Relaxed structures: In0.375Ga0.625As/In0.6875Ga0.3125As on In0.6875Ga0.3125As(001)

Each layer is strained to the substrate's lattice, and an alloy is one quasirandom cell.

A superlattice of the two layers (As48Ga21In27), relaxed in r2SCAN:
96
Lattice="8.4146 0 0 0 8.4146 0 0 0 34.9026" pbc="T T T"
Ga 0.007 4.249 0.629
Ga 4.203 4.243 0.666
In 0.006 8.377 0.73
Ga 4.201 8.367 0.714
As 2.1 4.297 2.002
As 6.317 4.3 1.99
As 6.198 8.312 2.138
As 2.218 8.315 2.151
In 2.143 2.144 3.514
In 6.273 2.144 3.503
Ga 2.14 6.26 3.505
Ga 6.276 6.26 3.498
As -0.001 6.302 4.801
As 4.209 6.192 4.921
As 8.412 2.095 4.973
As 4.211 2.208 5.092
In -0.001 4.243 6.431
Ga 4.209 4.239 6.445
In -0.001 8.364 6.439
In 4.209 8.37 6.444
As 2.208 4.224 7.877
As 6.208 4.225 7.879
As 2.102 8.409 8.002
As 6.313 8.409 8.004
Ga 2.138 2.152 9.275
Ga 6.277 2.152 9.276
Ga 2.138 6.275 9.263
Ga 6.277 6.275 9.264
As 0 6.191 10.525
As 0 2.235 10.579
As 4.208 6.306 10.63
As 4.208 2.116 10.683
In 0 8.391 11.947
Ga 0 4.249 12.021
Ga 4.208 4.246 12.012
Ga 4.208 8.382 11.989
As 2.12 4.301 13.369
As 6.295 4.3 13.372
As 2.193 8.328 13.382
As 6.222 8.33 13.386
In 2.144 2.101 14.825
In 6.271 2.101 14.832
Ga 2.141 6.324 14.804
Ga 6.274 6.324 14.807
As 0.001 6.333 16.105
As 4.206 6.392 16.225
As 0.004 2.089 16.293
As 4.203 2.017 16.412
In 0.005 4.259 17.716
Ga 4.204 8.373 17.747
In 4.203 4.254 17.77
In 0.005 8.367 17.781
As 2.222 8.386 19.227
As 6.193 8.396 19.209
As 2.09 4.228 19.28
As 6.325 4.216 19.262
In 2.144 2.099 20.789
In 6.271 2.098 20.786
In 2.146 6.311 20.833
In 6.273 6.31 20.786
As 8.414 2.091 22.296
As 8.395 6.321 22.287
As 4.209 2.209 22.416
As 4.234 6.21 22.407
In 8.391 4.219 23.84
In 4.229 8.406 23.835
In 8.386 8.402 23.838
Ga 4.229 4.225 23.858
As 2.207 4.302 25.27
As 2.101 8.318 25.326
As 6.306 0.003 25.413
As 6.205 4.204 25.356
In 2.135 2.108 26.723
Ga 6.269 2.101 26.733
Ga 2.14 6.31 26.716
Ga 6.278 6.312 26.725
As 0.003 6.286 28.012
As 8.311 2.125 28.086
As 4.209 6.401 28.126
As 4.3 2.004 28.2
In 4.228 4.218 29.599
In 8.391 4.222 29.624
Ga 4.233 8.397 29.612
In 8.397 8.397 29.581
As 2.198 0.014 31.026
As 2.117 4.186 31.115
As 6.223 8.406 31.075
As 6.294 4.205 31.166
In 2.143 6.325 32.597
In 2.143 2.084 32.665
In 6.273 2.082 32.68
In 6.275 6.325 32.655
As 0.017 6.25 34.113
As 0.006 2.168 34.193
As 4.193 6.322 34.221
As 4.203 2.083 34.303
